Relaxed structures from a DFT study of the recoil ejection of Hf from the surface of a rearranged form of bare monoclinic HfO2(001)

They can include metastable forms, forms that only their symmetry keeps from distorting, and reference structures, such as a clean host or a free molecule. Many lattices were held, and may come from another functional. Learned potentials proposed many of the starting structures, and made any amorphous part.

A slab (32 Hf and 64 O atoms), relaxed in r2SCAN with the first 24 atoms held:
96
Lattice="10.179 0 0 0 10.3684 0 0 0 24" pbc="T T F"
O 4.043 3.686 2
O 9.132 3.686 2
O 4.043 8.87 2
O 9.132 8.87 2
O 1.29 1.035 2.263
O 6.38 1.035 2.263
O 1.29 6.219 2.263
O 6.38 6.219 2.263
Hf 2.806 4.949 2.895
Hf 7.896 4.949 2.895
Hf 2.806 10.133 2.895
Hf 7.896 10.133 2.895
Hf 0.106 2.399 3.099
Hf 5.196 2.399 3.099
Hf 0.106 7.583 3.099
Hf 5.196 7.583 3.099
O 1.55 3.67 3.667
O 6.64 3.67 3.667
O 1.55 8.854 3.667
O 6.64 8.854 3.667
O 3.633 1.3 3.998
O 8.723 1.3 3.998
O 3.633 6.484 3.998
O 8.723 6.484 3.998
O 3.912 3.978 4.606
O 9.001 3.978 4.606
O 3.924 9.162 4.564
O 9.013 9.162 4.564
O 0.869 1.602 4.998
O 5.958 1.602 4.998
O 0.864 6.782 4.985
O 5.954 6.782 4.985
Hf 2.488 7.969 5.442
Hf 7.577 7.969 5.442
Hf 2.46 2.815 5.476
Hf 7.55 2.815 5.476
Hf 4.746 0.224 5.813
Hf 9.835 0.224 5.813
Hf 4.756 5.418 5.831
Hf 9.846 5.418 5.831
O 1.223 4.16 6.31
O 6.313 4.16 6.31
O 1.236 9.35 6.271
O 6.325 9.35 6.271
O 3.172 1.286 6.74
O 8.262 1.286 6.74
O 3.181 6.447 6.682
O 8.27 6.447 6.682
O 3.622 9.006 7.095
O 8.712 9.006 7.095
O 3.55 3.797 7.217
O 8.64 3.797 7.217
O 0.409 0.97 7.692
O 5.498 0.97 7.692
O 0.482 6.195 7.665
O 5.572 6.195 7.665
Hf 2.088 10.117 8.031
Hf 7.177 10.117 8.031
Hf 2.058 4.954 8.1
Hf 7.147 4.954 8.1
Hf 4.263 2.328 8.52
Hf 9.352 2.328 8.52
Hf 4.441 7.672 8.468
Hf 9.53 7.672 8.468
O 0.648 3.675 8.946
O 5.738 3.675 8.946
O 0.976 8.774 8.95
O 6.066 8.774 8.951
O 2.944 6.477 9.28
O 8.033 6.477 9.28
O 2.6 1.273 9.382
O 7.69 1.273 9.382
O 3.402 9.122 9.684
O 8.492 9.122 9.684
O 3.003 3.954 9.874
O 8.092 3.953 9.874
O 4.97 1.571 10.419
O 10.059 1.571 10.419
O 0.181 6.892 10.379
O 5.27 6.892 10.379
Hf 1.953 7.867 10.71
Hf 7.042 7.867 10.71
Hf 1.342 2.935 10.816
Hf 6.431 2.935 10.816
Hf 4.04 5.427 10.933
Hf 9.13 5.427 10.933
Hf 3.332 0.435 11.088
Hf 8.422 0.435 11.088
O 0.298 4.252 11.767
O 5.388 4.252 11.767
O 2.04 9.466 11.823
O 7.13 9.466 11.823
O 2.81 6.518 11.916
O 7.899 6.518 11.916
O 2.504 1.904 12.008
O 7.593 1.904 12.008
